Relaxed structures from a DFT study of C on As's site at the perfect screw dislocation in GaAs (F-43m)

They can include metastable forms and reference structures, such as a clean host or a free molecule. Learned potentials proposed many of the starting structures, and made any amorphous part.

The defect in the dipole's cell (As287CGa288, charge -1), relaxed in r2SCAN:
576
Lattice="21.2493 -19.6576 2.0034 20.655 19.6576 -2.0062 0 0 16.0337" pbc="T T T"
Ga 30.105 10.225 -0.967
As 27.776 9.454 -0.75
Ga 13.842 6.891 -0.675
As 13.845 9.344 -0.74
As 25.473 6.155 -0.559
Ga 16.159 10.177 -0.593
Ga 23.129 10.254 -0.569
As 16.155 12.632 -0.554
Ga 25.431 13.556 -0.591
As 18.515 6.121 -0.504
Ga 20.827 6.959 -0.488
As 20.814 9.416 -0.528
As 23.116 12.713 -0.505
Ga 18.463 13.474 -0.468
Ga 18.548 3.667 -0.362
As 18.438 15.928 -0.318
Ga 20.737 16.782 -0.291
Ga 40.716 0.401 0.035
As 20.656 19.232 -0.025
Ga 5.785 0.487 0.113
As 25.696 -3.643 0.373
Ga 14.122 -2.955 0.378
Ga 28.02 -2.788 0.426
As 5.686 2.928 0.385
Ga 35.964 3.6 0.442
Ga 29.974 0.503 0.457
As 33.661 2.719 0.618
Ga 8.002 3.704 0.619
As 11.852 -3.883 0.692
As 8.008 6.171 0.732
Ga 11.81 -6.3 0.774
As 30.384 -6.9 0.865
Ga 31.277 6.941 0.914
As 10.334 9.413 0.984
As 31.288 9.403 0.988
As 9.459 -6.974 1.122
Ga 10.328 6.951 1.062
Ga 32.705 -6.133 1.216
As 28.937 6.233 1.227
Ga 12.667 10.179 1.215
As 32.677 -3.653 1.327
As 12.728 2.787 1.33
Ga 28.925 3.804 1.315
Ga 26.617 10.276 1.294
As 15.02 6.091 1.376
Ga 24.308 6.99 1.444
As 17.327 9.377 1.429
As 24.299 9.449 1.42
As 26.616 12.74 1.366
Ga 14.981 13.451 1.436
Ga 7.039 -2.766 1.529
Ga 15.034 3.633 1.52
As 21.995 6.151 1.524
Ga 17.336 6.92 1.476
Ga 19.64 10.215 1.477
As 19.627 12.67 1.531
Ga 21.936 13.511 1.525
As 4.738 -3.64 1.588
Ga 35.012 -2.927 1.603
As 26.665 2.837 1.593
As 10.712 -0.566 1.658
As 19.716 2.849 1.679
Ga 22.023 3.693 1.668
As 21.899 15.965 1.685
As 34.854 -0.483 1.933
Ga 12.947 0.371 1.916
As 17.507 -0.453 2.019
As 24.388 -0.385 2.005
Ga 2.277 0.441 2.008
Ga 19.804 0.401 1.963
Ga 37.187 0.37 2.023
As 6.955 -0.33 2.097
Ga 26.721 0.339 2.136
As 20.001 -16.805 2.298
Ga 22.304 -15.949 2.311
As 22.175 -3.691 2.268
Ga 17.57 -2.905 2.269
Ga 24.464 -2.823 2.303
As 22.282 -13.493 2.445
As 19.923 -6.987 2.439
Ga 22.234 -6.138 2.441
As 15.268 -3.753 2.401
As 37.159 2.813 2.396
Ga 4.531 3.738 2.407
Ga 17.616 -12.747 2.496
Ga 24.593 -12.65 2.517
As 17.616 -10.288 2.544
As 24.594 -10.19 2.544
Ga 19.93 -9.442 2.492
Ga 15.278 -6.208 2.538
As 15.3 -13.592 2.598
As 26.906 -6.883 2.592
As 29.24 -3.534 2.599
Ga 10.611 -2.913 2.612
Ga 26.907 -9.341 2.678
As 9.174 3.017 2.721
Ga 12.961 -9.483 2.763
As 12.967 -7.031 2.775
Ga 29.212 -6.027 2.814
Ga 32.424 3.572 2.754
As 32.449 6.057 2.842
Ga 30.111 10.245 3.043
Ga 9.074 0.612 3.067
As 11.522 6.114 3.135
As 33.92 -7.029 3.207
Ga 8.289 -6.101 3.19
Ga 29.62 0.481 3.17
Ga 11.524 3.646 3.228
As 30.07 2.917 3.27
Ga 13.843 6.92 3.337
Ga 27.78 7.008 3.277
As 13.832 9.381 3.271
As 27.783 9.465 3.272
As 8.314 -3.628 3.363
Ga 31.544 -2.871 3.397
As 25.468 6.185 3.442
Ga 16.154 10.19 3.416
Ga 23.126 10.246 3.442
Ga 25.427 13.547 3.411
Ga 25.507 3.729 3.548
As 18.507 6.111 3.504
Ga 20.821 6.954 3.518
As 20.81 9.41 3.48
As 16.144 12.646 3.455
As 23.114 12.704 3.502
Ga 18.455 13.483 3.542
As 36.218 -3.754 3.579
As 16.22 2.811 3.584
Ga 18.534 3.654 3.647
Ga 38.516 -2.907 3.703
Ga 3.542 -2.833 3.652
As 23.196 2.882 3.684
As 18.424 15.938 3.693
Ga 20.724 16.79 3.723
C 27.801 -0.267 3.789
Ga 27.814 -2.261 4.049
As 38.444 -0.455 3.955
As 3.383 -0.393 3.994
As 20.958 -0.423 3.992
Ga 16.269 0.371 3.963
Ga 23.241 0.425 3.97
Ga 40.737 0.403 4.007
As 20.629 19.24 3.999
As 13.939 -0.481 4.067
Ga 5.65 0.444 4.077
Ga 33.808 0.372 4.071
As 23.477 -16.767 4.29
Ga 18.817 -15.998 4.334
As 18.735 -3.728 4.288
As 25.712 -3.552 4.342
Ga 21.036 -2.871 4.254
Ga 18.759 -6.182 4.437
Ga 14.078 -2.926 4.386
As 31.547 -0.543 4.381
As 5.707 2.913 4.395
As 18.8 -13.538 4.477
As 25.76 -13.465 4.527
Ga 21.113 -12.686 4.458
As 21.115 -10.225 4.496
Ga 23.432 -9.367 4.531
As 16.449 -7.028 4.527
As 23.442 -6.901 4.469
Ga 35.967 3.628 4.462
Ga 14.119 -12.788 4.648
Ga 16.447 -9.486 4.565
Ga 25.77 -6.032 4.553
Ga 28.074 -12.64 4.697
As 14.134 -10.329 4.715
As 28.077 -10.188 4.702
As 11.744 -3.662 4.678
As 33.66 2.786 4.661
Ga 7.996 3.841 4.679
Ga 11.758 -6.148 4.774
As 7.986 6.263 4.755
Ga 30.401 -9.398 4.932
As 30.405 -6.945 4.859
Ga 31.279 6.93 4.91
As 10.337 9.423 4.992
As 31.288 9.395 4.987
As 9.451 -6.947 5.139
Ga 10.333 6.966 5.068
Ga 32.759 -6.281 5.2
As 28.96 6.17 5.242
As 32.799 -3.87 5.301
Ga 28.955 3.708 5.342
Ga 12.665 10.191 5.256
Ga 26.605 10.286 5.302
As 12.721 2.737 5.368
As 15.014 6.074 5.38
As 17.325 9.374 5.433
As 24.295 9.441 5.432
As 26.6 12.74 5.379
Ga 7.059 -2.809 5.503
Ga 26.91 0.393 5.492
As 26.669 2.864 5.534
Ga 15.031 3.609 5.536
As 21.99 6.154 5.531
Ga 17.331 6.915 5.484
Ga 24.305 6.981 5.456
Ga 19.64 10.214 5.484
As 19.63 12.672 5.534
Ga 14.977 13.449 5.458
Ga 21.942 13.516 5.531
As 4.745 -3.655 5.588
Ga 35.064 -2.956 5.6
Ga 9.039 0.56 5.674
As 19.715 2.85 5.682
Ga 22.023 3.698 5.658
As 21.91 15.973 5.686
As 35.101 -0.505 5.927
As 24.525 -0.349 5.94
Ga 19.785 0.399 5.942
As 17.501 -0.46 5.968
As 6.83 -0.386 6.027
Ga 37.348 0.373 6.016
Ga 12.853 0.331 6.131
Ga 2.27 0.441 6.053
As 20.002 -16.807 6.3
Ga 22.304 -15.955 6.312
As 22.224 -3.67 6.287
Ga 17.561 -2.908 6.264
Ga 24.525 -2.782 6.308
As 19.935 -6.975 6.449
Ga 22.249 -6.124 6.448
As 15.261 -3.761 6.382
As 37.183 2.809 6.394
Ga 4.526 3.736 6.388
As 22.286 -13.498 6.451
Ga 17.622 -12.734 6.505
Ga 24.597 -12.649 6.524
As 24.595 -10.193 6.549
Ga 19.937 -9.431 6.5
Ga 15.276 -6.215 6.532
As 29.248 -3.616 6.503
As 15.307 -13.571 6.617
As 17.623 -10.276 6.556
As 26.926 -6.896 6.597
Ga 12.958 -9.486 6.734
Ga 26.912 -9.355 6.673
As 12.959 -7.029 6.721
As 9.169 2.875 6.653
Ga 29.246 -6.042 6.796
Ga 10.608 -3.013 6.826
Ga 32.416 3.637 6.8
As 32.456 6.104 6.859
As 31.65 -0.629 6.957
Ga 30.106 10.227 7.048
As 10.696 -0.587 7.083
As 11.507 6.107 7.139
Ga 8.267 -6.108 7.212
Ga 31.53 -3.062 7.208
Ga 11.48 3.645 7.204
As 33.91 -7.016 7.274
As 30.115 2.859 7.33
Ga 13.84 6.892 7.342
Ga 27.774 7.012 7.254
As 13.843 9.345 7.275
As 27.775 9.461 7.265
As 8.27 -3.649 7.404
As 25.479 6.14 7.435
Ga 16.157 10.179 7.425
Ga 25.43 13.556 7.428
As 18.514 6.123 7.513
Ga 20.827 6.96 7.528
As 20.813 9.417 7.49
Ga 23.129 10.254 7.451
As 16.153 12.634 7.463
As 23.115 12.713 7.515
Ga 18.461 13.475 7.549
As 36.212 -3.757 7.614
As 16.245 2.817 7.6
Ga 25.513 3.667 7.561
Ga 38.508 -2.908 7.727
Ga 3.558 -2.825 7.653
As 23.188 2.885 7.68
Ga 18.547 3.67 7.653
As 18.437 15.929 7.699
Ga 20.735 16.783 7.727
As 27.779 -0.401 7.829
Ga 33.79 0.317 7.875
Ga 23.281 0.436 7.898
As 38.431 -0.46 8.019
As 3.481 -0.38 8.007
As 20.967 -0.415 7.969
Ga 16.431 0.381 7.968
Ga 40.715 0.4 8.044
As 20.652 19.233 7.99
As 14.188 -0.502 8.056
Ga 5.785 0.487 8.13
Ga 21.035 -2.863 8.25
As 23.469 -16.765 8.301
Ga 18.827 -15.991 8.341
As 18.73 -3.716 8.289
Ga 29.967 0.529 8.308
Ga 18.756 -6.172 8.441
As 25.724 -3.638 8.367
Ga 14.122 -2.954 8.396
Ga 28.063 -2.806 8.417
As 5.685 2.927 8.401
As 18.803 -13.537 8.482
As 25.762 -13.465 8.537
Ga 21.113 -12.692 8.463
As 21.109 -10.238 8.503
Ga 23.422 -9.392 8.538
As 16.443 -7.013 8.535
As 23.418 -6.938 8.475
Ga 35.967 3.604 8.456
Ga 16.445 -9.471 8.574
Ga 25.733 -6.087 8.552
As 33.664 2.729 8.632
Ga 8 3.704 8.635
Ga 14.125 -12.75 8.66
Ga 28.069 -12.619 8.739
As 14.124 -10.285 8.723
As 28.077 -10.169 8.724
As 11.852 -3.882 8.709
As 8.007 6.17 8.748
Ga 11.81 -6.299 8.79
As 30.411 -6.944 8.861
Ga 31.285 6.951 8.929
Ga 30.412 -9.401 8.951
As 10.336 9.403 9.004
As 31.291 9.411 9.004
As 9.459 -6.972 9.138
Ga 10.329 6.945 9.082
Ga 32.716 -6.149 9.234
As 28.942 6.246 9.237
Ga 12.668 10.174 9.235
As 32.708 -3.672 9.338
As 12.727 2.789 9.349
Ga 28.96 3.82 9.311
Ga 26.618 10.273 9.313
As 15.018 6.092 9.394
As 17.325 9.378 9.447
As 24.303 9.433 9.433
As 26.616 12.737 9.384
Ga 7.038 -2.766 9.547
Ga 15.034 3.634 9.537
As 21.999 6.148 9.538
Ga 17.336 6.921 9.494
Ga 24.319 6.969 9.451
Ga 19.639 10.215 9.496
As 19.624 12.671 9.549
Ga 14.982 13.448 9.456
Ga 21.935 13.511 9.544
As 4.737 -3.64 9.606
Ga 35.03 -2.93 9.616
As 26.675 2.887 9.578
As 10.712 -0.565 9.678
As 19.721 2.849 9.691
Ga 22.028 3.692 9.673
As 21.896 15.965 9.704
Ga 26.629 0.411 9.827
As 34.882 -0.486 9.939
Ga 12.948 0.372 9.935
As 17.519 -0.451 10.032
As 24.352 -0.398 9.974
Ga 2.275 0.44 10.024
Ga 19.82 0.401 9.969
Ga 37.204 0.371 10.032
As 6.953 -0.33 10.114
As 20 -16.806 10.313
Ga 22.303 -15.951 10.326
As 22.206 -3.688 10.287
Ga 17.576 -2.903 10.283
Ga 24.515 -2.838 10.307
As 15.272 -3.75 10.416
As 37.16 2.813 10.412
Ga 4.529 3.736 10.424
As 22.28 -13.496 10.461
Ga 17.619 -12.745 10.511
Ga 24.592 -12.654 10.532
Ga 19.932 -9.442 10.506
As 19.924 -6.986 10.453
Ga 22.236 -6.139 10.451
As 15.305 -13.587 10.613
As 17.618 -10.285 10.56
As 24.593 -10.197 10.559
As 26.914 -6.893 10.608
Ga 15.281 -6.204 10.553
As 29.274 -3.621 10.608
Ga 10.61 -2.913 10.629
Ga 26.907 -9.347 10.689
As 9.173 3.019 10.738
Ga 12.965 -9.478 10.779
As 12.97 -7.027 10.79
Ga 29.248 -6.084 10.8
Ga 32.467 3.626 10.773
Ga 30.017 0.592 10.907
As 32.473 6.096 10.861
Ga 9.073 0.613 11.084
Ga 30.111 10.244 11.061
As 33.923 -7.036 11.231
Ga 8.288 -6.103 11.207
Ga 11.523 3.648 11.248
As 11.52 6.116 11.159
As 30.124 2.997 11.278
Ga 27.788 6.995 11.3
As 13.832 9.379 11.293
As 27.785 9.456 11.291
As 8.313 -3.63 11.38
Ga 31.558 -2.914 11.391
Ga 13.842 6.919 11.357
Ga 16.153 10.19 11.435
Ga 25.427 13.545 11.428
As 18.51 6.109 11.52
As 25.475 6.169 11.46
Ga 20.825 6.95 11.534
As 20.812 9.407 11.496
Ga 23.13 10.237 11.456
As 16.143 12.646 11.476
As 23.116 12.697 11.517
As 36.222 -3.756 11.6
As 16.224 2.81 11.6
Ga 25.504 3.711 11.573
Ga 18.454 13.483 11.562
Ga 38.518 -2.907 11.723
Ga 3.54 -2.833 11.67
As 23.194 2.882 11.699
Ga 18.539 3.652 11.662
As 18.422 15.939 11.715
Ga 20.722 16.79 11.742
As 27.893 -0.336 11.869
As 38.446 -0.455 11.974
As 3.38 -0.393 12.011
As 20.972 -0.424 12.004
Ga 16.281 0.371 11.979
Ga 23.254 0.433 11.968
Ga 40.738 0.401 12.025
As 20.628 19.24 12.019
As 13.946 -0.48 12.084
Ga 5.648 0.443 12.095
Ga 33.873 0.359 12.091
As 23.475 -16.769 12.306
As 18.741 -3.725 12.301
Ga 21.045 -2.873 12.264
As 31.64 -0.572 12.342
Ga 18.816 -16 12.35
As 25.691 -3.635 12.386
Ga 14.079 -2.925 12.402
Ga 27.996 -2.765 12.435
As 5.706 2.913 12.412
As 18.796 -13.543 12.494
As 25.758 -13.468 12.543
Ga 21.108 -12.696 12.474
As 21.103 -10.239 12.513
Ga 23.418 -9.394 12.546
As 16.453 -7.022 12.543
As 23.411 -6.938 12.483
Ga 18.762 -6.179 12.451
Ga 35.969 3.626 12.483
Ga 16.455 -9.477 12.581
Ga 25.728 -6.09 12.567
Ga 14.139 -12.767 12.665
Ga 28.072 -12.644 12.713
As 14.143 -10.313 12.732
As 28.074 -10.193 12.718
As 11.744 -3.662 12.694
As 33.667 2.778 12.679
Ga 7.995 3.841 12.697
Ga 11.759 -6.148 12.791
As 7.985 6.264 12.773
As 30.411 -6.963 12.875
Ga 31.278 6.929 12.932
Ga 30.402 -9.414 12.955
As 10.332 9.432 13.022
As 31.286 9.393 13.007
Ga 10.33 6.971 13.092
As 9.451 -6.948 13.156
Ga 32.762 -6.292 13.227
As 32.801 -3.879 13.314
As 28.963 6.143 13.265
Ga 12.663 10.19 13.278
Ga 26.607 10.28 13.319
As 12.721 2.737 13.385
Ga 28.969 3.669 13.396
As 15.015 6.072 13.397
As 17.327 9.372 13.449
As 24.297 9.434 13.448
As 26.6 12.735 13.395
Ga 7.058 -2.81 13.52
As 21.992 6.149 13.549
Ga 17.333 6.912 13.5
Ga 24.309 6.971 13.477
Ga 19.642 10.212 13.5
Ga 14.976 13.448 13.48
Ga 21.944 13.513 13.545
As 4.744 -3.657 13.605
Ga 35.068 -2.958 13.621
As 26.646 2.908 13.604
Ga 15.033 3.607 13.552
As 19.632 12.67 13.55
Ga 9.038 0.559 13.691
As 19.718 2.847 13.7
Ga 22.025 3.694 13.683
As 21.912 15.971 13.702
Ga 26.749 0.468 13.891
As 17.513 -0.46 13.986
As 35.12 -0.511 13.968
As 6.829 -0.387 14.043
As 24.441 -0.384 13.994
Ga 19.803 0.398 13.963
Ga 37.361 0.371 14.046
Ga 12.854 0.33 14.147
Ga 2.269 0.441 14.072
As 20.001 -16.808 14.318
Ga 22.303 -15.958 14.33
As 22.209 -3.681 14.307
Ga 17.562 -2.909 14.276
Ga 24.516 -2.826 14.342
As 15.261 -3.761 14.396
As 37.186 2.807 14.415
Ga 4.527 3.737 14.407
As 22.283 -13.502 14.468
Ga 17.623 -12.736 14.524
Ga 24.594 -12.657 14.542
Ga 19.934 -9.437 14.518
As 19.926 -6.981 14.467
Ga 15.277 -6.215 14.549
Ga 22.238 -6.135 14.465
As 15.31 -13.572 14.635
As 17.621 -10.278 14.574
As 24.587 -10.203 14.567
As 26.898 -6.918 14.615
As 29.228 -3.644 14.574
Ga 26.905 -9.374 14.693
As 12.959 -7.03 14.738
As 9.169 2.874 14.67
Ga 12.958 -9.486 14.753
Ga 29.218 -6.094 14.798
Ga 10.608 -3.015 14.842
Ga 32.402 3.625 14.827
As 32.452 6.094 14.878
As 31.608 -0.579 14.973
As 10.696 -0.588 15.097
Ga 8.267 -6.11 15.229
Ga 31.561 -3.003 15.199
Ga 11.48 3.644 15.221
As 11.507 6.107 15.157
As 33.907 -7.017 15.301
Ga 27.775 7.003 15.276
As 8.27 -3.651 15.42
As 30.111 2.822 15.39
As 36.205 -3.758 15.64
As 16.245 2.815 15.616
Ga 25.5 3.689 15.634
Ga 38.504 -2.908 15.748
Ga 3.558 -2.825 15.67
As 23.183 2.883 15.71
Ga 33.772 0.31 15.893
As 3.482 -0.38 16.024
As 20.963 -0.415 16.011
As 27.751 -0.371 16.041
Ga 16.433 0.379 15.983
Ga 23.275 0.436 15.972
As 14.189 -0.504 16.071
As 38.433 -0.461 16.05
As 23.469 -16.764 16.319
As 18.718 -3.72 16.306
Ga 21.019 -2.865 16.266
Ga 18.827 -15.992 16.36
As 18.803 -13.539 16.502
Ga 21.113 -12.694 16.481
As 21.106 -10.24 16.521
As 23.408 -6.943 16.494
Ga 18.753 -6.175 16.461
As 25.762 -13.464 16.556
Ga 16.443 -9.475 16.592
Ga 23.419 -9.395 16.556
As 16.44 -7.016 16.554
Ga 25.718 -6.091 16.573
Ga 14.121 -12.756 16.678
As 14.121 -10.29 16.742
As 28.074 -10.167 16.746
Ga 28.07 -12.618 16.759
Ga 30.401 -9.374 16.976
